Relaxed crystal structures

CaZn(CN)4 (P4/nbm), relaxed in r2SCAN:
{"group": "P4/nbm", "origin": 1, "cell": {"a": 6.396, "c": 7.688}, "sites": [["Ca", "2a", 0, 0, 0], ["Zn", "2d", 0, 0.5, 0.5], ["C", "8m", 0.1582, 0.6582, 0.3191], ["N", "8m", 0.2203, 0.7203, 0.1868]]}

BaZn(CN)4 (P2/c), relaxed in r2SCAN:
{"group": "P2/n", "cell": {"a": 5.01, "b": 5.008, "c": 15.955, "beta": 90.52}, "sites": [["Ba", "2a", 0, 0, 0], ["Zn", "2e", 0.25, 0.243, 0.25], ["C", "4g", 0.4516, 0.0378, 0.1639], ["C", "4g", 0.0433, 0.4464, 0.164], ["N", "4g", 0.5291, 0.965, 0.0994], ["N", "4g", 0.9686, 0.526, 0.0996]]}

ZnPt(CN)4 (P4/nmm), relaxed in r2SCAN:
{"group": "P4/nmm", "origin": 1, "cell": {"a": 9.72, "c": 3.793}, "sites": [["Zn", "2a", 0, 0, 0], ["Pt", "2c", 0, 0.5, 0.2944], ["C", "8i", 0, 0.2972, 0.2733], ["N", "8i", 0, 0.179, 0.2368]]}

ZnPt(CN)2 (I4/mmm), relaxed in r2SCAN:
{"group": "I4/mmm", "cell": {"a": 4.256, "c": 9.897}, "sites": [["Pt", "2a", 0, 0, 0], ["Zn", "2b", 0, 0, 0.5], ["C", "4e", 0, 0, 0.196], ["N", "4e", 0, 0, 0.3134]]}

ZnPt(CN)2 (C2/c), relaxed in r2SCAN:
{"group": "C2/c", "cell": {"a": 9.196, "b": 8.819, "c": 5.542, "beta": 107.21}, "sites": [["Pt", "4a", 0, 0, 0], ["Zn", "4e", 0, 0.2453, 0.25], ["C", "8f", 0.2036, 0.9184, 0.1523], ["N", "8f", 0.3254, 0.8686, 0.2371]]}

ZnNi(CN)2 (C2/c), relaxed in r2SCAN:
{"group": "C2/c", "cell": {"a": 7.779, "b": 9.717, "c": 4.885, "beta": 98.08}, "sites": [["Ni", "4a", 0, 0, 0], ["Zn", "4e", 0, 0.2189, 0.25], ["C", "8f", 0.1818, 0.9029, 0.1744], ["N", "8f", 0.3061, 0.8426, 0.2702]]}

ZnPt(CN)2 (Cmcm), relaxed in r2SCAN:
{"group": "Cmcm", "cell": {"a": 9.433, "b": 7.944, "c": 5.109}, "sites": [["Pt", "4c", 0, 0.0951, 0.25], ["Zn", "4c", 0, 0.7735, 0.25], ["C", "8g", 0.2061, 0.117, 0.25], ["N", "8g", 0.3269, 0.146, 0.25]]}

ZnIr(CN)2 (Cmcm), relaxed in r2SCAN:
{"group": "Cmcm", "cell": {"a": 9.319, "b": 8.195, "c": 5}, "sites": [["Zn", "4c", 0, 0.2463, 0.25], ["Ir", "4c", 0, 0.944, 0.25], ["C", "8g", 0.208, 0.9122, 0.25], ["N", "8g", 0.173, 0.3675, 0.25]]}

ZnPt(CN)3 (P21/m), relaxed in r2SCAN:
{"group": "P2_1/m", "cell": {"a": 6.311, "b": 9.623, "c": 4.848, "beta": 67.99}, "sites": [["Pt", "2e", 0.7875, 0.25, 0.331], ["Zn", "2e", 0.1774, 0.25, -0.1187], ["C", "2e", 0.5582, 0.25, 0.1419], ["N", "2e", 0.4339, 0.25, 0.0157], ["C", "4f", 0.8075, 0.0464, 0.3313], ["N", "4f", 0.8141, 0.9259, 0.3148]]}

ZnPt(CN)3 (C2/m), relaxed in r2SCAN:
{"group": "C2/m", "cell": {"a": 7.082, "b": 9.54, "c": 7.766, "beta": 96.34}, "sites": [["Pt", "4i", 0.0841, 0, 0.8507], ["Zn", "4i", 0.287, 0, 0.246], ["C", "4i", 0.2007, 0, 0.6269], ["N", "4i", 0.2578, 0, 0.4927], ["C", "8j", 0.09, 0.2052, 0.8405], ["N", "8j", 0.1075, 0.3246, 0.8184]]}

ZnPt(CN)2 (Cmcm), relaxed in PBEsol:
{"group": "Cmcm", "cell": {"a": 9.377, "b": 8.146, "c": 4.977}, "sites": [["Pt", "4c", 0, 0.0889, 0.25], ["Zn", "4c", 0, 0.7724, 0.25], ["C", "8g", 0.2061, 0.1144, 0.25], ["N", "8g", 0.3273, 0.1482, 0.25]]}

ZnPd(CN)2 (Cmcm), relaxed in PBEsol:
{"group": "Cmcm", "cell": {"a": 9.388, "b": 8.079, "c": 5.015}, "sites": [["Pd", "4c", 0, 0.0882, 0.25], ["Zn", "4c", 0, 0.7737, 0.25], ["C", "8g", 0.2069, 0.114, 0.25], ["N", "8g", 0.3275, 0.1495, 0.25]]}

ZnPt(CN)2 (Cmc21), relaxed in r2SCAN:
{"group": "Cmc2_1", "cell": {"a": 9.392, "b": 7.768, "c": 5.322}, "sites": [["Pt", "4a", 0, 0.0762, 0.25], ["Zn", "4a", 0, 0.7483, 0.3509], ["C", "8b", 0.2065, 0.1013, 0.2487], ["N", "8b", 0.3273, 0.1336, 0.256]]}
